Relaxed structures: P63/mmc CaIn2P2(10-10) on F-43m InP(110)

1 cell of CaIn2P2(10-10) on 3 of InP(110), with [1-210] along [1-10]; the film is strained by +3.1% and +1.4% in the plane and −1.4% along its normal. The learned potential PET-MAD placed the film on the substrate, for up to three pairs of terminations. DFT then relaxed up to 6 Å on each side of the interface, with the rest of the substrate held and the rest of the film rigid, and the same atoms of each slab alone.

The strained slab of P63/mmc CaIn2P2(10-10) alone (14 Ca, 28 In and 28 P atoms), relaxed in r2SCAN+rVV10:
70
Lattice="4.162 0 0 0 17.658 0 0 0 38.4" pbc="T T F"
In 2.074 2.365 7.173
In 2.078 5.131 7.178
P 4.156 0.993 7.631
P 4.159 6.504 7.634
Ca 2.077 8.35 9
Ca 2.075 16.805 8.998
In 4.156 2.326 10.046
In 4.16 5.173 10.05
P 4.158 9.956 9.966
P 4.157 15.2 9.967
In 2.077 11.165 11.042
In 2.076 13.992 11.044
P 2.074 1.174 11.128
P 2.079 6.324 11.132
Ca 4.16 8.268 12.316
Ca 4.156 16.886 12.317
P 2.078 9.98 13.449
In 2.07 2.353 13.481
In 2.085 5.144 13.487
P 2.077 15.175 13.454
P 4.153 1.151 14.605
P 0.002 6.346 14.61
In 4.157 11.181 14.574
In 4.159 13.973 14.577
Ca 2.079 8.163 15.753
Ca 2.075 16.992 15.754
In 4.151 2.353 16.927
In 0.004 5.144 16.933
P 4.159 9.98 16.895
P 4.158 15.175 16.9
In 2.076 11.181 18.02
In 2.078 13.973 18.023
P 2.072 1.151 18.052
P 2.083 6.346 18.056
Ca 4.16 8.163 19.199
Ca 4.156 16.992 19.2
P 2.078 9.98 20.342
P 2.077 15.175 20.346
In 2.07 2.353 20.373
In 2.085 5.144 20.379
P 4.153 1.151 21.498
P 0.002 6.346 21.502
In 4.157 11.181 21.466
In 4.159 13.973 21.469
Ca 2.079 8.163 22.645
Ca 2.075 16.992 22.646
In 4.151 2.353 23.819
In 0.004 5.144 23.825
P 4.159 9.98 23.788
P 4.158 15.175 23.792
P 2.072 1.151 24.944
P 2.083 6.346 24.948
In 2.076 11.181 24.912
In 2.078 13.973 24.915
Ca 4.159 8.078 26.094
Ca 4.153 17.077 26.09
P 2.076 10.003 27.245
P 2.075 15.16 27.246
In 2.07 2.348 27.368
In 2.078 5.159 27.376
In 4.157 11.171 28.327
In 4.157 14 28.334
P 4.152 1.121 28.42
P 4.158 6.379 28.427
Ca 2.075 8.001 29.414
Ca 2.072 17.156 29.413
P 4.157 9.858 30.712
P 4.158 15.313 30.722
In 2.075 11.182 31.341
In 2.077 13.982 31.353
